Relaxed point defects in SiC (P63mc)

Each is one defect in a periodic cell, named by the atoms that it adds and removes. Nearby atoms may have rearranged, and its site needn't be the most stable one. Unless it was free, the lattice is the bulk crystal's, which may come from another functional.

One C vacancy (C71Si72, charge +2), loosely relaxed in r2SCAN:
143
Lattice="9.237 0 0 4.6185 7.9995 0 0 0 20.1367" pbc="T T T"
C 1.541 2.667 1.889
C 4.618 2.666 1.891
C 7.696 2.667 1.888
C 3.079 5.332 1.891
C 6.158 5.332 1.891
C 9.237 5.333 1.889
C 4.619 7.997 1.889
C 7.698 7.998 1.89
C 10.776 7.998 1.89
Si 3.082 1.779 2.501
Si 6.161 1.779 2.501
Si 9.24 1.78 2.491
Si 4.622 4.446 2.505
Si 7.701 4.448 2.501
Si 10.779 4.447 2.501
Si 6.162 7.112 2.501
Si 9.24 7.113 2.505
Si 12.318 7.113 2.501
C 3.087 1.784 4.405
C 6.164 1.785 4.404
C 9.244 1.783 4.399
C 4.625 4.45 4.403
C 7.702 4.451 4.404
C 10.784 4.451 4.405
C 6.165 7.114 4.404
C 9.244 7.116 4.405
C 12.323 7.115 4.404
Si 1.553 0.893 4.996
Si 4.628 0.895 5.021
Si 7.704 0.895 4.996
Si 3.091 3.565 5.021
Si 6.165 3.565 5.02
Si 9.245 3.569 4.996
Si 4.629 6.227 5.02
Si 7.709 6.231 5.022
Si 10.784 6.232 5.021
C 1.56 0.893 6.936
C 4.632 0.898 6.928
C 7.705 0.897 6.934
C 3.092 3.566 6.927
C 6.169 3.567 6.926
C 9.248 3.578 6.936
C 4.631 6.231 6.926
C 7.711 6.234 6.931
C 10.788 6.234 6.928
Si 9.251 1.79 7.356
Si 3.099 1.793 7.535
Si 6.159 1.794 7.533
Si 4.628 4.452 7.541
Si 7.694 4.458 7.541
Si 10.797 4.458 7.537
Si 6.166 7.106 7.54
Si 9.247 7.119 7.55
Si 12.328 7.108 7.534
C 3.081 1.768 9.431
C 6.174 1.769 9.429
C 4.628 4.452 9.439
C 7.712 4.452 9.436
C 10.77 4.454 9.432
C 6.17 7.122 9.436
C 9.244 7.116 9.443
C 12.316 7.131 9.43
Si 1.637 2.724 10.116
Si 4.622 2.689 10.093
Si 7.595 2.735 10.124
Si 3.098 5.327 10.092
Si 6.155 5.332 10.086
Si 9.238 5.348 10.088
Si 4.625 7.875 10.126
Si 7.71 7.994 10.088
Si 10.771 7.996 10.088
C 3.082 0.001 11.961
C 6.16 0.001 11.96
C 9.239 0.016 11.962
C 4.62 2.667 11.963
C 7.712 2.662 11.962
C 10.768 2.662 11.962
C 3.08 5.335 11.962
C 6.161 5.335 11.958
C 9.239 5.336 11.961
Si 1.551 0.882 12.608
Si 4.617 0.884 12.604
Si 7.686 0.882 12.606
Si 3.087 3.559 12.607
Si 6.146 3.562 12.607
Si 9.237 3.567 12.608
Si 4.619 6.206 12.606
Si 7.699 6.222 12.604
Si 10.773 6.222 12.604
C 1.534 0.884 14.474
C 4.613 0.883 14.475
C 7.693 0.884 14.473
C 3.071 3.549 14.475
C 6.156 3.549 14.474
C 9.232 3.55 14.474
C 4.613 6.22 14.474
C 7.693 6.217 14.475
C 10.771 6.217 14.475
Si 3.072 1.768 15.117
Si 6.149 1.767 15.116
Si 9.229 1.77 15.115
Si 4.61 4.436 15.114
Si 7.692 4.439 15.117
Si 10.767 4.439 15.117
Si 6.153 7.103 15.117
Si 9.229 7.103 15.117
Si 12.305 7.103 15.116
C 3.067 1.766 17
C 6.147 1.767 16.999
C 9.226 1.766 16.998
C 4.607 4.433 16.998
C 7.686 4.432 16.999
C 10.765 4.432 17
C 6.146 7.099 16.999
C 9.225 7.099 17
C 12.305 7.1 16.999
Si 1.53 0.88 17.627
Si 4.61 0.88 17.627
Si 7.689 0.88 17.626
Si 3.07 3.546 17.627
Si 6.15 3.546 17.627
Si 9.228 3.546 17.627
Si 4.61 6.214 17.627
Si 7.689 6.213 17.627
Si 10.768 6.213 17.627
C 1.533 0.881 19.511
C 4.612 0.882 19.512
C 7.69 0.881 19.511
C 3.073 3.549 19.512
C 6.15 3.548 19.512
C 9.23 3.549 19.511
C 4.611 6.214 19.512
C 7.691 6.215 19.511
C 10.77 6.215 19.511
Si 4.615 2.661 20.133
Si 7.694 2.662 20.131
Si 10.773 2.662 20.131
Si 6.155 5.329 20.133
Si 9.233 5.329 20.133
Si 12.311 5.329 20.134
Si 7.694 7.995 20.133
Si 10.772 7.995 20.133
Si 13.852 7.995 20.131

One C vacancy (C71Si72, charge -2), loosely relaxed in r2SCAN:
143
Lattice="9.237 0 0 4.6185 7.9995 0 0 0 20.1367" pbc="T T T"
Si 4.582 2.647 0.015
Si 10.73 2.637 0.035
Si 6.124 5.309 0.009
Si 9.211 5.314 0.017
Si 12.285 5.306 0.015
Si 7.671 7.981 0.017
Si 10.757 7.984 0.014
C 7.639 2.68 1.834
C 4.603 7.936 1.83
C 4.57 2.644 1.892
C 10.71 2.629 1.921
C 6.126 5.311 1.886
C 9.214 5.322 1.894
C 12.276 5.301 1.891
C 7.677 7.983 1.894
C 10.766 7.992 1.888
Si 3.026 1.762 2.546
Si 6.144 1.785 2.528
Si 4.587 4.425 2.528
Si 7.674 4.432 2.526
Si 10.739 4.41 2.547
Si 6.137 7.093 2.525
Si 9.232 7.108 2.526
Si 12.316 7.094 2.527
Si 9.114 1.704 2.554
C 3.022 1.76 4.427
C 6.222 1.813 4.383
C 4.597 4.431 4.409
C 10.742 4.427 4.426
C 7.676 4.497 4.402
C 6.193 7.062 4.401
C 9.265 7.128 4.404
C 12.377 7.154 4.385
Si 8.21 1.153 4.867
Si 4.672 0.912 5.024
Si 3.052 3.545 5.037
Si 6.17 3.567 5.013
Si 4.633 6.227 5.013
Si 7.725 6.237 5.026
Si 10.827 6.266 5.021
Si 1.407 0.812 5.096
Si 9.129 3.498 5.089
C 4.676 0.916 6.925
C 7.791 0.946 6.89
C 3.105 3.575 6.939
C 6.194 3.587 6.922
C 4.66 6.242 6.923
C 7.736 6.248 6.932
C 10.826 6.265 6.924
C 1.609 0.894 6.999
C 9.273 3.622 6.999
Si 6.238 1.794 7.502
Si 4.649 4.464 7.536
Si 9.277 7.136 7.534
Si 12.368 7.176 7.503
Si 3.13 1.789 7.552
Si 9.29 1.813 7.556
Si 7.729 4.475 7.559
Si 10.807 4.489 7.553
Si 6.197 7.126 7.558
C 6.194 1.798 9.428
C 4.645 4.462 9.441
C 9.266 7.13 9.438
C 12.351 7.135 9.428
C 3.117 1.798 9.455
C 9.275 1.803 9.463
C 7.716 4.466 9.459
C 10.812 4.471 9.455
C 6.185 7.119 9.458
Si 6.189 0.019 10.046
Si 0.024 0.018 10.06
Si 3.103 0.014 10.058
Si 1.571 2.686 10.064
Si 4.654 2.681 10.055
Si 7.724 2.68 10.06
Si 6.175 5.344 10.072
Si 9.26 5.349 10.058
Si 3.108 5.358 10.056
C 0.011 0.006 11.96
C 3.091 0.005 11.958
C 6.171 0.007 11.95
C 1.555 2.675 11.962
C 4.634 2.673 11.957
C 7.709 2.672 11.96
C 3.093 5.342 11.958
C 6.166 5.337 11.967
C 9.248 5.34 11.958
Si 1.546 0.892 12.578
Si 4.627 0.891 12.575
Si 7.705 0.891 12.576
Si 3.089 3.559 12.577
Si 6.166 3.556 12.582
Si 9.245 3.557 12.578
Si 4.625 6.226 12.582
Si 7.703 6.223 12.58
Si 10.784 6.225 12.575
C 1.534 0.881 14.47
C 4.612 0.88 14.467
C 7.691 0.881 14.468
C 3.072 3.548 14.467
C 6.152 3.547 14.472
C 9.231 3.548 14.47
C 4.612 6.214 14.472
C 7.691 6.214 14.471
C 10.769 6.215 14.467
Si 3.069 1.766 15.102
Si 6.146 1.765 15.102
Si 9.226 1.766 15.103
Si 4.605 4.431 15.101
Si 7.686 4.433 15.104
Si 10.766 4.434 15.102
Si 6.147 7.099 15.104
Si 9.226 7.099 15.104
Si 12.304 7.1 15.102
C 3.055 1.756 16.993
C 6.132 1.755 16.991
C 9.213 1.757 16.993
C 4.587 4.419 16.984
C 7.671 4.423 16.995
C 10.751 4.425 16.993
C 6.133 7.088 16.995
C 9.212 7.089 16.996
C 12.289 7.09 16.991
Si 1.518 0.87 17.629
Si 4.596 0.87 17.631
Si 7.674 0.87 17.625
Si 3.052 3.534 17.633
Si 6.127 3.536 17.621
Si 9.215 3.537 17.629
Si 4.592 6.195 17.62
Si 7.673 6.202 17.632
Si 10.754 6.203 17.631
C 1.512 0.865 19.505
C 4.591 0.866 19.51
C 7.672 0.869 19.498
C 3.037 3.526 19.513
C 6.113 3.534 19.491
C 9.206 3.537 19.505
C 4.583 6.185 19.488
C 7.667 6.2 19.512
C 10.747 6.202 19.51
Si 7.661 2.656 20.131
Si 13.832 7.966 20.129

One C vacancy (C71Si72, charge +1, atomic moments summing to 0.5 μB), loosely relaxed in r2SCAN:
143
Lattice="9.237 0 0 4.6185 7.9995 0 0 0 20.1367" pbc="T T T"
Si 4.612 2.661 0.003
Si 7.692 2.663 -0.002
Si 10.771 2.663 -0.001
Si 6.153 5.332 0.001
Si 9.232 5.329 -0.001
Si 12.31 5.331 0
Si 7.692 7.996 0.001
Si 10.772 7.996 0
C 3.076 0.005 1.893
C 6.154 0.005 1.891
C 9.233 0.007 1.889
C 4.612 2.672 1.896
C 7.692 2.675 1.889
C 10.772 2.673 1.89
C 6.152 5.342 1.893
C 9.233 5.339 1.889
C 12.312 5.339 1.89
Si 3.073 1.785 2.517
Si 6.157 1.786 2.512
Si 9.234 1.788 2.506
Si 4.616 4.455 2.515
Si 7.695 4.457 2.51
Si 10.776 4.455 2.511
Si 6.156 7.125 2.516
Si 9.237 7.119 2.514
Si 12.315 7.121 2.511
C 3.071 1.793 4.417
C 6.153 1.794 4.406
C 9.231 1.801 4.402
C 4.617 4.461 4.407
C 7.693 4.467 4.403
C 10.779 4.462 4.404
C 6.155 7.134 4.415
C 9.24 7.126 4.406
C 12.317 7.127 4.407
Si 1.524 0.917 5.039
Si 4.616 0.905 5.03
Si 7.698 0.91 5.017
Si 3.082 3.576 5.033
Si 6.159 3.576 5.028
Si 9.236 3.585 5.012
Si 4.622 6.241 5.034
Si 7.699 6.249 5.03
Si 10.781 6.242 5.033
C 4.609 0.907 6.926
C 7.683 0.909 6.932
C 3.084 3.576 6.933
C 6.163 3.578 6.928
C 9.234 3.616 6.914
C 4.625 6.242 6.934
C 10.788 6.247 6.937
C 7.698 6.263 6.927
C 1.509 0.932 6.98
Si 3.076 1.799 7.546
Si 6.141 1.795 7.532
Si 9.176 1.859 7.511
Si 4.622 4.462 7.549
Si 7.689 4.487 7.536
Si 10.782 4.466 7.539
Si 12.328 7.129 7.55
Si 6.153 7.13 7.56
Si 9.242 7.13 7.552
C 3.089 1.762 9.435
C 6.166 1.77 9.42
C 4.629 4.445 9.442
C 10.767 4.422 9.437
C 7.704 4.471 9.424
C 6.193 7.094 9.446
C 9.261 7.111 9.443
C 12.341 7.133 9.443
Si 7.675 2.708 9.999
Si 6.171 0 10.075
Si 1.612 2.662 10.112
Si 4.631 2.676 10.081
Si 3.099 5.326 10.085
Si 6.166 5.327 10.076
Si 9.239 5.337 10.074
Si 4.684 7.926 10.136
Si 7.72 7.982 10.078
C 7.738 2.64 11.902
C 1.545 2.645 11.967
C 4.63 2.655 11.956
C 3.087 5.319 11.962
C 6.169 5.318 11.955
C 9.246 5.326 11.954
C 4.637 7.973 11.993
C 7.709 7.988 11.959
C 10.788 7.991 11.954
Si 1.553 0.863 12.605
Si 4.627 0.874 12.591
Si 7.707 0.869 12.58
Si 3.095 3.544 12.597
Si 6.172 3.539 12.571
Si 9.244 3.548 12.579
Si 4.628 6.191 12.606
Si 7.704 6.207 12.591
Si 10.781 6.211 12.589
C 1.543 0.872 14.478
C 4.62 0.873 14.47
C 7.7 0.876 14.462
C 3.079 3.537 14.473
C 6.168 3.533 14.458
C 9.237 3.538 14.46
C 4.621 6.199 14.48
C 7.698 6.206 14.471
C 10.776 6.207 14.468
Si 3.078 1.757 15.111
Si 6.158 1.757 15.104
Si 9.235 1.76 15.103
Si 4.62 4.421 15.107
Si 7.698 4.426 15.104
Si 10.772 4.428 15.104
Si 6.157 7.091 15.111
Si 9.234 7.093 15.108
Si 12.313 7.093 15.104
C 3.07 1.76 16.998
C 6.15 1.761 16.994
C 9.228 1.76 16.992
C 4.611 4.422 16.996
C 7.688 4.426 16.994
C 10.767 4.426 16.994
C 6.149 7.093 16.998
C 9.228 7.094 16.997
C 12.307 7.094 16.994
Si 1.532 0.875 17.623
Si 4.613 0.875 17.624
Si 7.692 0.875 17.622
Si 3.072 3.54 17.625
Si 6.153 3.54 17.626
Si 9.23 3.54 17.622
Si 4.612 6.207 17.623
Si 7.691 6.207 17.624
Si 10.771 6.208 17.622
C 1.532 0.882 19.51
C 4.611 0.881 19.511
C 7.689 0.882 19.509
C 3.071 3.549 19.512
C 6.149 3.549 19.514
C 9.229 3.549 19.508
C 4.61 6.214 19.51
C 7.691 6.215 19.51
C 10.768 6.215 19.508
Si 13.85 7.996 20.134

One C vacancy (C71Si72, charge -1, atomic moments summing to 0.4 μB), loosely relaxed in r2SCAN:
143
Lattice="9.237 0 0 4.6185 7.9995 0 0 0 20.1367" pbc="T T T"
Si 3.069 0.007 0.011
Si 6.156 0.007 0.01
Si 9.231 0.022 0.017
Si 4.612 2.671 0.011
Si 6.145 5.344 0.004
Si 9.231 5.34 0.007
Si 12.316 5.344 0.005
C 3.072 0.007 1.895
C 6.164 0.009 1.894
C 9.235 0.04 1.9
C 4.616 2.662 1.903
C 7.68 2.703 1.857
C 10.795 2.704 1.86
C 9.235 5.346 1.89
C 6.143 5.352 1.883
C 12.324 5.353 1.887
Si 3.056 1.788 2.524
Si 6.185 1.792 2.52
Si 4.619 4.448 2.521
Si 7.685 4.465 2.513
Si 10.789 4.464 2.515
Si 6.143 7.132 2.529
Si 9.24 7.126 2.519
Si 12.336 7.135 2.527
Si 9.242 1.889 2.58
C 2.994 1.769 4.412
C 6.264 1.772 4.406
C 4.62 4.405 4.407
C 7.681 4.489 4.389
C 10.783 4.463 4.398
C 6.165 7.063 4.411
C 9.249 7.12 4.404
C 12.345 7.105 4.41
Si 9.205 3.519 4.917
Si 4.636 0.887 5.039
Si 3.06 3.546 5.03
Si 6.191 3.552 5.026
Si 4.633 6.186 5.03
Si 7.708 6.23 5.034
Si 10.794 6.235 5.033
Si 1.352 0.81 5.069
Si 7.946 0.874 5.082
C 4.638 0.89 6.93
C 3.092 3.551 6.927
C 6.176 3.553 6.925
C 9.254 3.551 6.903
C 4.635 6.212 6.931
C 7.717 6.222 6.929
C 10.795 6.225 6.927
C 1.561 0.87 6.963
C 7.72 0.876 6.967
Si 3.089 1.768 7.545
Si 6.179 1.772 7.545
Si 4.632 4.434 7.546
Si 7.721 4.436 7.532
Si 10.781 4.439 7.532
Si 9.252 7.107 7.546
Si 9.257 1.778 7.552
Si 6.174 7.1 7.558
Si 12.332 7.102 7.558
C 3.092 1.775 9.442
C 6.17 1.776 9.443
C 9.251 1.779 9.448
C 4.63 4.436 9.441
C 7.711 4.438 9.436
C 10.788 4.439 9.436
C 6.17 7.1 9.448
C 9.249 7.108 9.439
C 12.33 7.102 9.45
Si 1.549 2.662 10.064
Si 4.628 2.658 10.065
Si 7.707 2.662 10.063
Si 3.088 5.324 10.063
Si 6.166 5.322 10.063
Si 9.246 5.325 10.058
Si 4.629 7.995 10.064
Si 7.705 7.994 10.063
Si 10.787 7.994 10.063
C 1.545 2.663 11.957
C 4.622 2.66 11.957
C 7.7 2.662 11.956
C 3.082 5.325 11.957
C 6.161 5.324 11.956
C 9.24 5.328 11.954
C 4.622 7.994 11.956
C 7.701 7.994 11.956
C 10.78 7.994 11.955
Si 1.539 0.882 12.579
Si 4.618 0.881 12.581
Si 7.697 0.882 12.579
Si 3.08 3.547 12.583
Si 6.157 3.546 12.582
Si 9.237 3.548 12.578
Si 4.619 6.214 12.578
Si 7.696 6.213 12.578
Si 10.777 6.214 12.579
C 1.534 0.884 14.468
C 4.612 0.882 14.47
C 7.692 0.884 14.468
C 3.073 3.549 14.47
C 6.153 3.549 14.47
C 9.231 3.55 14.468
C 4.613 6.217 14.467
C 7.691 6.216 14.468
C 10.771 6.216 14.469
Si 3.07 1.77 15.104
Si 6.148 1.77 15.103
Si 9.228 1.77 15.102
Si 4.609 4.438 15.1
Si 7.688 4.437 15.102
Si 10.768 4.437 15.102
Si 6.149 7.104 15.101
Si 9.228 7.102 15.103
Si 12.307 7.105 15.101
C 3.067 1.774 16.996
C 6.143 1.773 16.995
C 9.223 1.774 16.994
C 4.605 4.443 16.987
C 7.683 4.44 16.993
C 10.763 4.44 16.994
C 6.145 7.107 16.993
C 9.223 7.105 16.996
C 12.3 7.108 16.993
Si 1.528 0.888 17.626
Si 4.608 0.887 17.629
Si 7.687 0.889 17.626
Si 3.072 3.557 17.623
Si 6.142 3.556 17.622
Si 9.226 3.556 17.622
Si 4.607 6.225 17.622
Si 7.685 6.221 17.626
Si 10.766 6.221 17.626
C 1.533 0.897 19.508
C 4.61 0.889 19.514
C 7.687 0.898 19.508
C 3.077 3.564 19.502
C 6.142 3.562 19.5
C 9.229 3.563 19.501
C 4.608 6.233 19.503
C 7.687 6.226 19.51
C 10.769 6.226 19.51
Si 7.689 2.681 20.135
Si 10.773 2.68 20.134

One Si vacancy (C72Si71, charge -4), loosely relaxed in r2SCAN:
143
Lattice="9.237 0 0 4.6185 7.9995 0 0 0 20.1367" pbc="T T T"
Si 4.614 2.668 0.024
Si 3.083 5.319 0.025
Si 6.145 5.319 0.029
Si 9.233 5.313 0.027
Si 7.683 7.997 0.027
Si 10.783 7.998 0.026
Si 7.7 2.655 0.068
Si 10.762 2.652 0.057
Si 4.615 7.995 0.07
C 1.634 2.723 1.842
C 7.604 2.732 1.846
C 4.626 7.884 1.844
C 6.159 0.001 1.9
C 4.617 2.652 1.906
C 6.172 5.34 1.911
C 9.236 5.335 1.9
C 12.302 5.339 1.908
C 7.698 7.997 1.9
Si 3.033 1.794 2.501
Si 6.217 1.804 2.497
Si 4.624 4.45 2.501
Si 7.701 4.394 2.495
Si 10.768 4.399 2.5
Si 6.111 7.142 2.493
Si 9.241 7.115 2.506
Si 12.369 7.149 2.494
C 3.081 1.783 4.407
C 6.166 1.784 4.407
C 4.625 4.455 4.41
C 7.707 4.454 4.409
C 10.777 4.454 4.408
C 6.165 7.125 4.408
C 9.243 7.121 4.407
C 12.32 7.125 4.407
C 9.242 1.789 4.628
Si 1.51 0.92 5.012
Si 4.628 0.911 5.01
Si 7.742 0.923 5.011
Si 9.242 3.529 5.014
Si 3.079 3.564 5.012
Si 6.176 3.564 5.012
Si 4.627 6.248 5.012
Si 7.697 6.231 5.011
Si 10.794 6.232 5.01
C 4.631 0.908 6.927
C 7.682 0.893 6.95
C 3.089 3.574 6.931
C 6.171 3.574 6.931
C 4.63 6.245 6.932
C 7.708 6.241 6.927
C 10.788 6.242 6.927
C 1.581 0.892 6.951
C 9.248 3.611 6.952
Si 3.089 1.786 7.544
Si 6.166 1.787 7.543
Si 9.246 1.796 7.476
Si 4.628 4.462 7.537
Si 7.713 4.466 7.544
Si 10.778 4.467 7.544
Si 6.174 7.133 7.543
Si 9.245 7.128 7.532
Si 12.317 7.132 7.543
C 3.089 1.796 9.446
C 6.159 1.796 9.446
C 9.242 1.793 9.418
C 4.624 4.459 9.441
C 7.698 4.461 9.445
C 10.788 4.461 9.446
C 6.163 7.121 9.445
C 9.243 7.126 9.436
C 12.323 7.121 9.446
Si 3.08 0.011 10.058
Si 6.163 0.012 10.059
Si 9.24 0.017 10.052
Si 4.622 2.679 10.065
Si 7.705 2.675 10.052
Si 10.774 2.675 10.052
Si 6.159 5.344 10.066
Si 9.239 5.343 10.058
Si 12.321 5.345 10.065
C 9.236 0.006 11.949
C 7.699 2.669 11.949
C 10.773 2.67 11.949
C 3.078 0.004 11.952
C 6.157 0.004 11.953
C 4.617 2.672 11.957
C 6.156 5.336 11.957
C 9.236 5.337 11.952
C 12.316 5.337 11.957
Si 1.535 0.889 12.578
Si 4.614 0.888 12.58
Si 7.694 0.889 12.578
Si 3.072 3.553 12.579
Si 6.157 3.553 12.578
Si 9.233 3.553 12.578
Si 4.615 6.225 12.578
Si 7.694 6.221 12.579
Si 10.772 6.221 12.58
C 1.532 0.878 14.465
C 4.611 0.877 14.466
C 7.69 0.878 14.465
C 3.069 3.543 14.462
C 6.153 3.544 14.461
C 9.229 3.545 14.466
C 4.611 6.214 14.461
C 7.69 6.212 14.465
C 10.769 6.212 14.466
Si 3.069 1.763 15.106
Si 6.148 1.763 15.108
Si 9.226 1.763 15.11
Si 4.609 4.429 15.096
Si 7.687 4.43 15.107
Si 10.766 4.431 15.107
Si 6.147 7.096 15.107
Si 9.227 7.096 15.109
Si 12.306 7.096 15.109
C 3.065 1.755 16.99
C 6.145 1.756 16.991
C 9.224 1.756 16.995
C 4.604 4.421 16.964
C 7.685 4.423 16.99
C 10.762 4.423 16.99
C 6.145 7.089 16.99
C 9.224 7.089 16.997
C 12.302 7.089 16.991
Si 1.529 0.87 17.649
Si 4.608 0.874 17.643
Si 3.076 3.541 17.633
Si 6.141 3.542 17.634
Si 9.226 3.537 17.649
Si 4.609 6.195 17.634
Si 7.685 6.203 17.644
Si 10.769 6.202 17.643
Si 7.688 0.871 17.652
C 1.532 0.876 19.508
C 4.611 0.876 19.515
C 7.691 0.877 19.511
C 3.074 3.544 19.487
C 6.146 3.545 19.487
C 9.229 3.544 19.508
C 4.61 6.203 19.486
C 7.691 6.21 19.517
C 10.769 6.21 19.515

One Si vacancy (C72Si71, charge -2, atomic moments summing to 1.1 μB), relaxed in r2SCAN:
143
Lattice="9.237 0 0 4.6185 7.9995 0 0 0 20.1367" pbc="T T T"
Si 3.071 0 0.016
Si 6.158 0 0.014
Si 9.234 0 0.014
Si 4.613 2.67 0.009
Si 7.697 2.663 0.015
Si 10.768 2.662 0.016
Si 3.079 5.326 0.01
Si 6.15 5.328 0.013
Si 9.233 5.325 0.017
C 1.665 2.742 1.824
C 7.561 2.753 1.823
C 4.623 7.835 1.823
C 3.081 0 1.896
C 6.158 0.001 1.894
C 4.619 2.663 1.893
C 6.163 5.337 1.896
C 9.236 5.337 1.896
C 12.312 5.337 1.894
Si 3.053 1.781 2.521
Si 6.188 1.782 2.523
Si 4.623 4.45 2.515
Si 7.708 4.428 2.52
Si 10.765 4.424 2.521
Si 6.147 7.131 2.52
Si 9.241 7.115 2.519
Si 12.333 7.137 2.523
C 3.081 1.78 4.411
C 6.166 1.78 4.413
C 7.708 4.45 4.413
C 10.776 4.45 4.411
C 4.624 4.451 4.411
C 6.165 7.122 4.413
C 9.242 7.117 4.41
C 12.319 7.122 4.413
C 9.241 1.783 4.568
Si 1.505 0.92 5.021
Si 4.626 0.904 5.026
Si 7.747 0.922 5.022
Si 9.244 3.517 5.021
Si 3.08 3.56 5.025
Si 6.174 3.56 5.026
Si 4.627 6.241 5.026
Si 7.7 6.227 5.028
Si 10.79 6.228 5.026
C 4.63 0.9 6.932
C 7.687 0.888 6.95
C 3.089 3.567 6.934
C 6.171 3.566 6.935
C 4.63 6.236 6.935
C 7.708 6.233 6.933
C 10.788 6.234 6.932
C 1.575 0.888 6.951
C 9.249 3.595 6.951
Si 3.088 1.78 7.55
Si 6.167 1.78 7.549
Si 9.246 1.787 7.498
Si 4.627 4.454 7.544
Si 7.713 4.455 7.549
Si 10.779 4.458 7.55
Si 6.172 7.125 7.549
Si 9.245 7.12 7.542
Si 12.319 7.125 7.549
C 3.089 1.788 9.45
C 6.16 1.788 9.449
C 9.244 1.786 9.428
C 4.624 4.451 9.445
C 7.7 4.453 9.449
C 10.788 4.453 9.45
C 6.164 7.114 9.45
C 9.244 7.118 9.442
C 12.323 7.113 9.449
Si 3.082 0.005 10.062
Si 6.163 0.005 10.062
Si 9.24 0.009 10.057
Si 4.623 2.672 10.068
Si 7.704 2.668 10.056
Si 10.776 2.669 10.057
Si 3.084 5.338 10.068
Si 6.16 5.337 10.067
Si 9.241 5.337 10.062
C 3.078 0.001 11.957
C 6.157 0 11.957
C 9.237 0.002 11.954
C 4.617 2.668 11.961
C 7.698 2.667 11.953
C 10.776 2.667 11.955
C 3.079 5.333 11.961
C 6.157 5.333 11.96
C 9.237 5.334 11.957
Si 1.534 0.887 12.58
Si 4.615 0.887 12.582
Si 7.694 0.887 12.578
Si 3.073 3.552 12.583
Si 6.156 3.552 12.58
Si 9.233 3.552 12.58
Si 4.615 6.222 12.58
Si 7.694 6.22 12.581
Si 10.773 6.22 12.582
C 1.532 0.883 14.468
C 4.611 0.882 14.469
C 7.69 0.883 14.466
C 3.07 3.549 14.468
C 6.153 3.549 14.465
C 9.229 3.549 14.468
C 4.611 6.218 14.465
C 7.69 6.216 14.467
C 10.769 6.217 14.469
Si 3.069 1.768 15.105
Si 6.148 1.769 15.104
Si 9.226 1.769 15.106
Si 4.609 4.436 15.096
Si 7.688 4.436 15.105
Si 10.765 4.437 15.105
Si 6.148 7.102 15.105
Si 9.227 7.102 15.107
Si 12.306 7.103 15.104
C 3.066 1.766 16.991
C 6.144 1.766 16.99
C 9.224 1.767 16.993
C 4.605 4.433 16.971
C 7.684 4.434 16.99
C 10.763 4.434 16.991
C 6.146 7.099 16.99
C 9.224 7.1 16.996
C 12.302 7.1 16.99
Si 1.53 0.879 17.632
Si 4.608 0.882 17.633
Si 7.687 0.88 17.632
Si 3.074 3.55 17.621
Si 6.143 3.55 17.622
Si 9.226 3.547 17.632
Si 4.608 6.207 17.622
Si 7.687 6.213 17.633
Si 10.767 6.213 17.633
C 1.534 0.883 19.503
C 4.611 0.883 19.511
C 7.69 0.883 19.503
C 3.077 3.553 19.485
C 6.143 3.554 19.487
C 9.23 3.552 19.502
C 4.611 6.206 19.487
C 7.691 6.217 19.511
C 10.769 6.216 19.511
